Relaxed structures: I-42d AgAlTe2(101) on P4/nmm LaCuOS(102)

3 cells of AgAlTe2(101) on 3 of LaCuOS(102), with [13-1] along [010]; the film is strained by +5.0% and +1.7% in the plane and −3.2% along its normal. The learned potential PET-MAD placed the film on the substrate, for up to three pairs of terminations. DFT then relaxed up to 6 Å on each side of the interface, with the rest of the substrate held and the rest of the film rigid, and the same atoms of each slab alone.

The interface (24 Ag, 24 Al, 42 Cu, 42 La, 42 O, 42 S and 48 Te atoms), relaxed in r2SCAN+rVV10:
264
Lattice="-11.8935 0 0 -3.9645 -11.5979 0 0 0 56" pbc="T T F"
O -11.894 -10.433 7.475
O -7.929 -10.433 7.475
O -3.965 -10.433 7.475
Cu -11.889 -4.473 8.055
Cu -7.925 -4.473 8.055
Cu -3.96 -4.473 8.055
S -11.892 -2.178 8.074
S -7.927 -2.178 8.074
S -3.963 -2.178 8.074
La -11.895 -8.196 8.158
La -7.93 -8.196 8.158
La -3.966 -8.196 8.158
La -13.879 -11.361 8.26
La -9.915 -11.361 8.26
La -5.95 -11.361 8.26
S -9.908 -5.617 8.333
S -5.943 -5.617 8.333
S -1.979 -5.617 8.333
O -13.876 -9.106 8.941
O -9.912 -9.106 8.941
O -5.947 -9.106 8.941
Cu -9.91 -3.096 9.058
Cu -5.946 -3.096 9.058
Cu -1.981 -3.096 9.058
O -11.894 -7.769 10.403
O -7.929 -7.769 10.403
O -3.965 -7.769 10.403
Cu -11.892 -1.899 10.421
Cu -7.927 -1.899 10.421
Cu -3.963 -1.899 10.421
S -11.888 -11.169 10.922
S -7.923 -11.169 10.922
S -3.959 -11.169 10.922
La -11.896 -5.462 10.999
La -7.931 -5.462 10.999
La -3.967 -5.462 10.999
La -13.878 -8.688 11.3
La -9.913 -8.688 11.3
La -5.949 -8.688 11.3
S -9.908 -2.931 11.395
S -5.943 -2.931 11.395
S -1.979 -2.931 11.395
O -13.876 -6.41 11.848
O -9.911 -6.41 11.848
O -5.947 -6.41 11.848
Cu -9.91 -0.592 11.823
Cu -5.945 -0.592 11.823
Cu -1.98 -0.592 11.823
Cu -11.893 -10.841 13.291
Cu -7.929 -10.841 13.291
Cu -3.965 -10.841 13.291
O -11.893 -5.043 13.291
O -7.929 -5.043 13.291
O -3.965 -5.043 13.291
S -11.893 -8.503 13.816
S -7.929 -8.503 13.816
S -3.965 -8.503 13.816
La -11.893 -2.763 13.872
La -7.929 -2.763 13.872
La -3.965 -2.763 13.872
La -13.876 -5.966 14.157
La -9.911 -5.966 14.157
La -5.947 -5.966 14.157
S -9.911 -0.227 14.213
S -5.947 -0.227 14.213
S -1.982 -0.227 14.213
Cu -13.876 -9.486 14.738
Cu -9.911 -9.486 14.738
Cu -5.947 -9.486 14.738
O -9.911 -3.687 14.738
O -5.947 -3.687 14.738
O -1.982 -3.687 14.738
Cu -11.893 -8.131 16.185
Cu -7.929 -8.131 16.185
Cu -3.965 -8.131 16.185
O -11.893 -2.332 16.185
O -7.929 -2.332 16.185
O -3.965 -2.332 16.185
S -11.893 -5.792 16.71
S -7.929 -5.792 16.71
S -3.965 -5.792 16.71
La -11.893 -0.053 16.766
La -7.929 -0.053 16.766
La -3.965 -0.053 16.766
S -13.876 -9.115 17.106
S -9.911 -9.115 17.106
S -5.947 -9.115 17.106
La -9.911 -3.256 17.05
La -5.947 -3.256 17.05
La -1.982 -3.256 17.05
Cu -13.876 -6.776 17.631
Cu -9.911 -6.776 17.631
Cu -5.947 -6.776 17.631
O -9.911 -0.977 17.631
O -5.947 -0.977 17.631
O -1.982 -0.977 17.631
O -11.893 -11.22 19.078
O -7.929 -11.22 19.078
O -3.965 -11.22 19.078
Cu -11.893 -5.421 19.078
Cu -7.929 -5.421 19.078
Cu -3.965 -5.421 19.078
S -11.893 -3.082 19.603
S -7.929 -3.082 19.603
S -3.965 -3.082 19.603
La -11.893 -8.941 19.659
La -7.929 -8.941 19.659
La -3.965 -8.941 19.659
La -9.911 -0.546 19.943
La -5.947 -0.546 19.943
La -1.982 -0.546 19.943
S -13.876 -6.404 19.999
S -9.911 -6.404 19.999
S -5.947 -6.404 19.999
O -13.876 -9.864 20.525
O -9.911 -9.864 20.525
O -5.947 -9.864 20.525
Cu -9.911 -4.066 20.525
Cu -5.947 -4.066 20.525
Cu -1.982 -4.066 20.525
O -11.896 -8.482 21.975
O -7.939 -8.497 21.967
O -3.95 -8.475 21.973
Cu -11.886 -2.717 21.988
Cu -7.944 -2.711 21.974
Cu -3.937 -2.711 21.992
S -11.892 -0.384 22.445
S -7.931 -0.384 22.432
S -3.95 -0.376 22.414
La -7.948 -6.225 22.512
La -11.878 -6.228 22.589
La -3.953 -6.205 22.553
La -9.916 -9.469 22.834
La -13.875 -9.439 22.849
La -5.941 -9.433 22.82
S -5.945 -3.769 22.868
S -9.915 -3.731 22.923
S -1.967 -3.732 22.915
Cu -5.914 -1.451 23.297
O -5.957 -7.119 23.395
Cu -9.922 -1.369 23.409
Cu -1.984 -1.397 23.428
O -9.919 -7.166 23.461
O -13.851 -7.108 23.486
Cu -11.866 -0.117 24.847
Cu -3.962 -0.14 24.803
Cu -7.951 -0.05 24.833
O -7.991 -5.772 24.873
O -3.974 -5.79 24.917
O -11.8 -5.769 25.047
S -11.933 -9.282 25.418
S -7.923 -9.286 25.432
S -3.974 -9.308 25.407
La -7.821 -3.454 25.387
La -11.988 -3.471 25.511
La -3.984 -3.511 25.622
S -5.947 -1.135 25.591
La -9.855 -6.796 25.722
La -13.897 -6.691 25.744
La -5.982 -6.699 25.654
S -9.873 -1.11 25.736
Cu -5.953 -10.396 25.809
S -1.994 -1.089 25.75
Cu -9.917 -10.411 25.924
Cu -13.907 -10.395 26.032
O -5.999 -4.413 26.291
O -1.986 -4.439 26.325
O -9.624 -4.365 26.754
Te -10.092 -10.4 28.517
Al -9.628 -4.017 28.453
Te -11.685 -2.439 28.548
Te -4.575 -6.62 28.657
Te -14.277 -10.321 29.015
Te -9.05 -6.577 29.218
Te -3.926 -2.617 29.237
Al -4.154 -0.042 29.485
Al -12.024 -11.405 29.942
Al -2.766 -7.915 29.93
Al -6.684 -7.301 30.066
Al -1.558 -3.395 30.1
Te -8.136 -2.462 30.225
Te -6.506 -9.962 30.592
Te -12.994 -6.041 30.556
Ag -3.982 -11.098 31.248
Ag -10.579 -7.39 31.443
Ag -5.707 -3.278 31.355
Te -11.168 -10.021 32.07
Te -5.792 -5.978 32.157
Te -12.444 -2.115 32.162
Ag -2.976 -6.777 32.526
Ag -8.395 -10.582 32.591
Ag -9.67 -2.823 32.562
Te -3.344 -9.45 33.481
Te -9.951 -5.584 33.481
Te -4.665 -1.718 33.481
Al -12.77 -10.204 34.108
Al -7.484 -6.338 34.108
Al -2.198 -2.472 34.108
Te -7.465 -8.934 34.759
Te -2.179 -5.068 34.759
Te -8.787 -1.202 34.759
Al -5.078 -9.886 35.424
Al -11.686 -6.021 35.424
Al -6.4 -2.154 35.424
Te -11.817 -8.636 36.019
Te -6.531 -4.771 36.019
Te -1.245 -0.905 36.019
Ag -9.296 -9.608 36.788
Ag -4.01 -5.742 36.788
Ag -10.617 -1.876 36.788
Te -4.178 -8.479 37.468
Te -10.786 -4.613 37.468
Te -5.5 -0.747 37.468
Ag -13.477 -9.24 38.205
Ag -8.191 -5.374 38.205
Ag -2.905 -1.508 38.205
Te -8.229 -8.104 38.908
Te -2.943 -4.238 38.908
Te -9.55 -0.372 38.908
Al -5.762 -8.858 39.535
Al -12.369 -4.992 39.535
Al -7.083 -1.126 39.535
Te -5.743 -11.454 40.185
Te -12.35 -7.588 40.185
Te -7.064 -3.722 40.185
Al -9.963 -8.54 40.851
Al -4.677 -4.674 40.851
Al -11.285 -0.808 40.851
Te -10.094 -11.156 41.445
Te -4.808 -7.29 41.445
Te -11.415 -3.424 41.445
Ag -14.18 -8.262 42.215
Ag -8.894 -4.396 42.215
Ag -3.608 -0.53 42.215
Te -14.349 -10.999 42.894
Te -9.063 -7.133 42.894
Te -3.777 -3.267 42.894
Ag -6.468 -7.894 43.632
Ag -13.076 -4.028 43.632
Ag -7.79 -0.162 43.632
Te -6.521 -10.59 44.327
Te -13.129 -6.724 44.327
Te -7.842 -2.858 44.327
Al -4.058 -11.3 44.963
Al -10.665 -7.434 44.963
Al -5.379 -3.568 44.963
Te -10.623 -10.044 45.577
Te -5.337 -6.178 45.577
Te -11.944 -2.312 45.577
Al -8.217 -10.932 46.343
Al -2.931 -7.066 46.343
Al -9.539 -3.2 46.343
Te -14.8 -9.746 46.792
Te -9.514 -5.88 46.792
Te -4.228 -2.014 46.792
Ag -12.458 -11.443 47.081
Ag -7.172 -7.577 47.081
Ag -1.886 -3.711 47.081
Ag -5.335 -9.771 47.81
Ag -11.942 -5.905 47.81
Ag -6.656 -2.039 47.81
Te -7.829 -9.759 48.608
Te -2.543 -5.894 48.608
Te -9.151 -2.028 48.608

The strained slab of I-42d AgAlTe2(101) alone (24 Ag, 24 Al and 48 Te atoms), relaxed in r2SCAN+rVV10:
96
Lattice="-11.8935 0 0 -3.9645 -11.5979 0 0 0 33.6" pbc="T T F"
Te -10.234 -10.906 6.565
Te -4.949 -7.041 6.564
Te -11.556 -3.174 6.564
Te -14.393 -10.452 7.556
Te -9.105 -6.584 7.556
Te -3.82 -2.72 7.56
Al -2.931 -7.909 7.839
Al -9.538 -4.042 7.837
Al -4.252 -0.179 7.84
Al -12.025 -11.279 8.403
Al -6.738 -7.413 8.404
Al -1.451 -3.547 8.404
Te -6.724 -10.069 9.069
Te -13.33 -6.203 9.068
Te -8.045 -2.337 9.068
Ag -4.169 -11.087 9.74
Ag -10.775 -7.221 9.739
Ag -5.491 -3.356 9.741
Te -11.154 -9.906 10.486
Te -5.868 -6.04 10.488
Te -12.476 -2.173 10.487
Ag -8.527 -10.652 11.144
Ag -3.24 -6.786 11.144
Ag -9.848 -2.92 11.144
Te -3.323 -9.493 11.909
Te -9.93 -5.627 11.909
Te -4.644 -1.761 11.909
Al -12.749 -10.247 12.536
Al -7.463 -6.381 12.536
Al -2.177 -2.515 12.536
Te -7.444 -8.976 13.186
Te -2.158 -5.111 13.186
Te -8.766 -1.245 13.186
Al -5.057 -9.929 13.852
Al -11.665 -6.063 13.852
Al -6.379 -2.197 13.852
Te -11.796 -8.679 14.446
Te -6.51 -4.813 14.446
Te -1.224 -0.947 14.446
Ag -9.275 -9.651 15.216
Ag -3.989 -5.785 15.216
Ag -10.596 -1.919 15.216
Te -4.157 -8.522 15.895
Te -10.765 -4.656 15.895
Te -5.479 -0.79 15.895
Ag -13.456 -9.282 16.632
Ag -8.17 -5.417 16.632
Ag -2.884 -1.551 16.632
Te -8.208 -8.147 17.335
Te -2.922 -4.281 17.335
Te -9.529 -0.415 17.335
Al -5.741 -8.901 17.962
Al -12.348 -5.035 17.962
Al -7.062 -1.169 17.962
Te -5.722 -11.496 18.612
Te -12.329 -7.63 18.612
Te -7.043 -3.764 18.612
Al -9.942 -8.583 19.278
Al -4.656 -4.717 19.278
Al -11.264 -0.851 19.278
Te -10.073 -11.199 19.872
Te -4.787 -7.333 19.872
Te -11.395 -3.467 19.872
Ag -14.159 -8.305 20.642
Ag -8.873 -4.439 20.642
Ag -3.587 -0.573 20.642
Te -14.328 -11.041 21.322
Te -9.042 -7.175 21.322
Te -3.756 -3.309 21.322
Ag -6.447 -7.936 22.059
Ag -13.055 -4.07 22.059
Ag -7.769 -0.204 22.059
Te -6.5 -10.633 22.754
Te -13.108 -6.767 22.754
Te -7.822 -2.901 22.754
Al -4.037 -11.343 23.39
Al -10.644 -7.477 23.39
Al -5.358 -3.611 23.39
Te -10.602 -10.087 24.004
Te -5.316 -6.221 24.004
Te -11.923 -2.355 24.004
Al -8.196 -10.975 24.77
Al -2.91 -7.109 24.77
Al -9.518 -3.243 24.77
Te -14.779 -9.789 25.219
Te -9.493 -5.923 25.219
Te -4.207 -2.057 25.219
Ag -12.437 -11.486 25.509
Ag -7.151 -7.62 25.509
Ag -1.865 -3.754 25.509
Ag -5.314 -9.813 26.238
Ag -11.921 -5.947 26.238
Ag -6.635 -2.082 26.238
Te -7.808 -9.802 27.036
Te -2.522 -5.936 27.036
Te -9.13 -2.07 27.036

The interface (24 Ag, 24 Al, 42 Cu, 42 La, 42 O, 42 S and 48 Te atoms), relaxed in r2SCAN+rVV10:
264
Lattice="-11.8935 0 0 -3.9645 -11.5979 0 0 0 56" pbc="T T F"
O -11.894 -10.433 7.445
O -7.929 -10.433 7.445
O -3.965 -10.433 7.445
Cu -11.889 -4.473 8.025
Cu -7.925 -4.473 8.025
Cu -3.96 -4.473 8.025
S -11.892 -2.178 8.044
S -7.927 -2.178 8.044
S -3.963 -2.178 8.044
La -11.895 -8.196 8.128
La -7.93 -8.196 8.128
La -3.966 -8.196 8.128
La -13.879 -11.361 8.23
La -9.915 -11.361 8.23
La -5.95 -11.361 8.23
S -9.908 -5.617 8.303
S -5.943 -5.617 8.303
S -1.979 -5.617 8.303
O -13.876 -9.106 8.911
O -9.912 -9.106 8.911
O -5.947 -9.106 8.911
Cu -9.91 -3.096 9.028
Cu -5.946 -3.096 9.028
Cu -1.981 -3.096 9.028
O -11.894 -7.769 10.373
O -7.929 -7.769 10.373
O -3.965 -7.769 10.373
Cu -11.892 -1.899 10.391
Cu -7.927 -1.899 10.391
Cu -3.963 -1.899 10.391
S -11.888 -11.169 10.892
S -7.923 -11.169 10.892
S -3.959 -11.169 10.892
La -11.896 -5.462 10.969
La -7.931 -5.462 10.969
La -3.967 -5.462 10.969
La -13.878 -8.688 11.269
La -9.913 -8.688 11.269
La -5.949 -8.688 11.269
S -9.908 -2.931 11.365
S -5.943 -2.931 11.365
S -1.979 -2.931 11.365
O -13.876 -6.41 11.818
O -9.911 -6.41 11.818
O -5.947 -6.41 11.818
Cu -9.91 -0.592 11.793
Cu -5.945 -0.592 11.793
Cu -1.98 -0.592 11.793
Cu -11.893 -10.841 13.261
Cu -7.929 -10.841 13.261
Cu -3.965 -10.841 13.261
O -11.893 -5.043 13.261
O -7.929 -5.043 13.261
O -3.965 -5.043 13.261
S -11.893 -8.503 13.786
S -7.929 -8.503 13.786
S -3.965 -8.503 13.786
La -11.893 -2.763 13.842
La -7.929 -2.763 13.842
La -3.965 -2.763 13.842
La -13.876 -5.966 14.127
La -9.911 -5.966 14.127
La -5.947 -5.966 14.127
S -9.911 -0.227 14.182
S -5.947 -0.227 14.182
S -1.982 -0.227 14.182
Cu -13.876 -9.486 14.708
Cu -9.911 -9.486 14.708
Cu -5.947 -9.486 14.708
O -9.911 -3.687 14.708
O -5.947 -3.687 14.708
O -1.982 -3.687 14.708
Cu -11.893 -8.131 16.154
Cu -7.929 -8.131 16.154
Cu -3.965 -8.131 16.154
O -11.893 -2.332 16.154
O -7.929 -2.332 16.154
O -3.965 -2.332 16.154
S -11.893 -5.792 16.68
S -7.929 -5.792 16.68
S -3.965 -5.792 16.68
La -11.893 -0.053 16.735
La -7.929 -0.053 16.735
La -3.965 -0.053 16.735
La -9.911 -3.256 17.02
La -5.947 -3.256 17.02
La -1.982 -3.256 17.02
S -13.876 -9.115 17.076
S -9.911 -9.115 17.076
S -5.947 -9.115 17.076
Cu -13.876 -6.776 17.601
Cu -9.911 -6.776 17.601
Cu -5.947 -6.776 17.601
O -9.911 -0.977 17.601
O -5.947 -0.977 17.601
O -1.982 -0.977 17.601
O -11.893 -11.22 19.048
O -7.929 -11.22 19.048
O -3.965 -11.22 19.048
Cu -11.893 -5.421 19.048
Cu -7.929 -5.421 19.048
Cu -3.965 -5.421 19.048
La -11.893 -8.941 19.629
La -7.929 -8.941 19.629
La -3.965 -8.941 19.629
S -11.893 -3.082 19.573
S -7.929 -3.082 19.573
S -3.965 -3.082 19.573
La -9.911 -0.546 19.913
La -5.947 -0.546 19.913
La -1.982 -0.546 19.913
S -13.876 -6.404 19.969
S -9.911 -6.404 19.969
S -5.947 -6.404 19.969
O -13.876 -9.864 20.494
O -9.911 -9.864 20.494
O -5.947 -9.864 20.494
Cu -9.911 -4.066 20.494
Cu -5.947 -4.066 20.494
Cu -1.982 -4.066 20.494
O -11.897 -8.489 21.938
O -3.972 -8.486 21.94
Cu -11.9 -2.728 21.946
O -7.922 -8.5 21.964
Cu -7.913 -2.733 21.967
Cu -3.986 -2.715 21.964
S -11.877 -0.381 22.377
S -7.931 -0.39 22.418
S -3.973 -0.371 22.419
La -11.911 -6.221 22.508
La -7.914 -6.212 22.519
La -3.979 -6.231 22.561
La -13.877 -9.446 22.807
La -9.924 -9.438 22.79
La -5.932 -9.446 22.793
S -9.915 -3.752 22.873
S -1.994 -3.753 22.868
S -5.943 -3.744 22.899
Cu -9.917 -1.43 23.277
Cu -1.971 -1.432 23.297
O -13.892 -7.146 23.432
O -9.898 -7.128 23.387
Cu -5.964 -1.428 23.412
O -5.961 -7.155 23.467
Cu -11.812 -0.09 24.737
Cu -3.963 -0.231 24.775
Cu -7.908 -0.119 24.771
O -11.921 -5.814 24.866
O -7.91 -5.766 24.893
O -3.983 -5.823 24.95
S -11.835 -9.307 25.341
S -3.982 -9.311 25.341
La -11.919 -3.521 25.476
La -3.902 -3.532 25.535
S -7.909 -9.326 25.599
La -9.936 -6.667 25.638
La -7.94 -3.539 25.605
S -1.898 -1.099 25.602
La -13.881 -6.729 25.712
La -5.974 -6.711 25.746
S -9.874 -1.135 25.659
S -5.942 -1.128 25.743
Cu -5.928 -10.434 25.81
Cu -9.909 -10.451 25.868
Cu -13.833 -10.404 25.933
O -1.958 -4.475 26.322
O -9.966 -4.384 26.255
O -5.923 -4.436 26.454
Ag -8.721 -9.136 27.986
Ag -10.646 -0.5 28.039
Te -14.018 -9.419 28.44
Te -3.606 -1.794 28.472
Te -8.52 -6.376 28.589
Ag -5.189 -4.058 28.605
Ag -10.817 -5.26 29.631
Ag -4.496 -9.336 29.723
Te -11.395 -2.52 29.794
Te -10.125 -10.44 29.942
Te -4.748 -6.467 29.941
Ag -5.821 -1.615 29.998
Al -2.059 -1.961 30.479
Al -12.562 -9.541 30.552
Al -7.206 -5.937 30.717
Te -12.481 -6.92 31.171
Te -5.971 -10.96 31.266
Te -7.396 -3.321 31.314
Al -8.351 -9.996 31.852
Al -2.984 -6.067 31.888
Al -9.728 -2.188 31.852
Te -13.432 -11.198 32.459
Te -2.857 -3.485 32.493
Te -8.182 -7.457 32.596
Ag -4.059 -10.274 33.238
Ag -10.666 -6.408 33.238
Ag -5.38 -2.542 33.238
Te -9.176 -11.403 33.917
Te -3.89 -7.537 33.917
Te -10.497 -3.671 33.917
Ag -11.771 -10.642 34.655
Ag -6.485 -6.776 34.655
Ag -1.199 -2.91 34.655
Te -11.733 -7.912 35.357
Te -6.447 -4.046 35.357
Te -1.161 -0.18 35.357
Al -7.593 -11.024 35.984
Al -14.2 -7.158 35.984
Al -8.914 -3.292 35.984
Te -7.612 -8.428 36.634
Te -2.325 -4.562 36.634
Te -8.933 -0.696 36.634
Al -15.284 -11.342 37.3
Al -9.998 -7.476 37.3
Al -4.713 -3.61 37.3
Te -3.26 -8.726 37.895
Te -9.868 -4.86 37.895
Te -4.582 -0.994 37.895
Ag -5.781 -7.754 38.664
Ag -12.389 -3.888 38.664
Ag -7.103 -0.022 38.664
Te -10.899 -8.883 39.344
Te -5.612 -5.017 39.344
Te -12.22 -1.151 39.344
Ag -13.494 -8.122 40.081
Ag -8.208 -4.256 40.081
Ag -2.922 -0.39 40.081
Te -6.848 -9.258 40.783
Te -13.456 -5.392 40.783
Te -8.17 -1.526 40.783
Al -9.315 -8.504 41.41
Al -4.029 -4.638 41.41
Al -10.637 -0.772 41.41
Te -14.62 -9.775 42.061
Te -9.334 -5.909 42.061
Te -4.048 -2.043 42.061
Al -5.114 -8.822 42.727
Al -11.721 -4.956 42.727
Al -6.435 -1.09 42.727
Te -10.269 -10.072 43.321
Te -4.983 -6.206 43.321
Te -11.59 -2.34 43.321
Ag -12.786 -9.141 44.152
Ag -7.5 -5.275 44.152
Ag -2.214 -1.409 44.152
Te -5.969 -10.26 44.754
Te -12.576 -6.394 44.754
Te -7.29 -2.528 44.754
Ag -8.611 -9.725 45.581
Ag -3.325 -5.859 45.581
Ag -9.932 -1.993 45.581
Te -13.855 -10.802 46.158
Te -8.569 -6.936 46.158
Te -3.283 -3.07 46.158
Al -4.415 -9.892 46.853
Al -11.023 -6.026 46.853
Al -5.737 -2.16 46.853
Al -11.776 -9.885 47.386
Al -6.49 -6.019 47.386
Al -1.204 -2.153 47.386
Te -9.605 -11.245 47.731
Te -4.319 -7.38 47.731
Te -10.926 -3.514 47.731
Te -5.345 -11.538 48.639
Te -11.953 -7.672 48.639
Te -6.667 -3.806 48.639

The strained slab of I-42d AgAlTe2(101) alone (24 Ag, 24 Al and 48 Te atoms), relaxed in r2SCAN+rVV10:
96
Lattice="-11.8935 0 0 -3.9645 -11.5979 0 0 0 33.6" pbc="T T F"
Te -13.834 -9.666 6.587
Te -8.548 -5.8 6.587
Te -3.261 -1.934 6.587
Ag -9.376 -8.18 7.335
Ag -4.09 -4.314 7.333
Ag -10.697 -0.449 7.332
Ag -4.203 -9.527 8.102
Ag -10.81 -5.66 8.101
Ag -5.524 -1.794 8.101
Te -10.106 -10.52 8.344
Te -4.82 -6.653 8.344
Te -11.427 -2.787 8.344
Al -12.603 -9.674 8.848
Al -7.316 -5.808 8.847
Al -2.031 -1.942 8.847
Te -5.965 -10.947 9.617
Te -12.572 -7.08 9.616
Te -7.286 -3.214 9.617
Al -8.35 -9.966 10.249
Al -3.064 -6.1 10.248
Al -9.671 -2.234 10.248
Te -13.449 -11.235 10.845
Te -8.163 -7.369 10.845
Te -2.877 -3.503 10.845
Ag -4.062 -10.297 11.61
Ag -10.669 -6.431 11.61
Ag -5.383 -2.565 11.61
Te -9.179 -11.426 12.29
Te -3.893 -7.56 12.29
Te -10.501 -3.694 12.29
Ag -11.774 -10.665 13.027
Ag -6.488 -6.799 13.027
Ag -1.202 -2.933 13.027
Te -11.736 -7.935 13.729
Te -6.45 -4.069 13.729
Te -1.164 -0.203 13.729
Al -7.596 -11.047 14.356
Al -14.203 -7.181 14.356
Al -8.917 -3.315 14.356
Te -7.615 -8.451 15.007
Te -2.329 -4.585 15.007
Te -8.936 -0.719 15.007
Al -15.288 -11.365 15.672
Al -10.002 -7.499 15.672
Al -4.716 -3.633 15.672
Te -3.263 -8.749 16.267
Te -9.871 -4.883 16.267
Te -4.585 -1.017 16.267
Ag -5.785 -7.777 17.036
Ag -12.392 -3.911 17.036
Ag -7.106 -0.045 17.036
Te -10.902 -8.906 17.716
Te -5.616 -5.04 17.716
Te -12.223 -1.174 17.716
Ag -13.497 -8.145 18.453
Ag -8.211 -4.279 18.453
Ag -2.925 -0.413 18.453
Te -6.851 -9.281 19.156
Te -13.459 -5.415 19.156
Te -8.173 -1.549 19.156
Al -9.319 -8.527 19.783
Al -4.032 -4.661 19.783
Al -10.64 -0.795 19.783
Te -14.623 -9.798 20.433
Te -9.337 -5.932 20.433
Te -4.051 -2.066 20.433
Al -5.117 -8.845 21.099
Al -11.724 -4.979 21.099
Al -6.438 -1.113 21.099
Te -10.272 -10.095 21.693
Te -4.986 -6.229 21.693
Te -11.594 -2.363 21.693
Ag -12.789 -9.164 22.525
Ag -7.503 -5.298 22.525
Ag -2.217 -1.432 22.525
Te -5.972 -10.283 23.126
Te -12.579 -6.417 23.126
Te -7.293 -2.551 23.126
Ag -8.614 -9.748 23.953
Ag -3.328 -5.882 23.953
Ag -9.935 -2.016 23.953
Te -13.858 -10.825 24.531
Te -8.572 -6.959 24.531
Te -3.286 -3.093 24.531
Al -4.418 -9.915 25.225
Al -11.026 -6.049 25.225
Al -5.74 -2.183 25.225
Al -11.779 -9.908 25.758
Al -6.493 -6.042 25.758
Al -1.207 -2.176 25.758
Te -9.608 -11.268 26.103
Te -4.322 -7.403 26.103
Te -10.929 -3.537 26.103
Te -5.348 -11.561 27.012
Te -11.956 -7.695 27.012
Te -6.67 -3.829 27.012
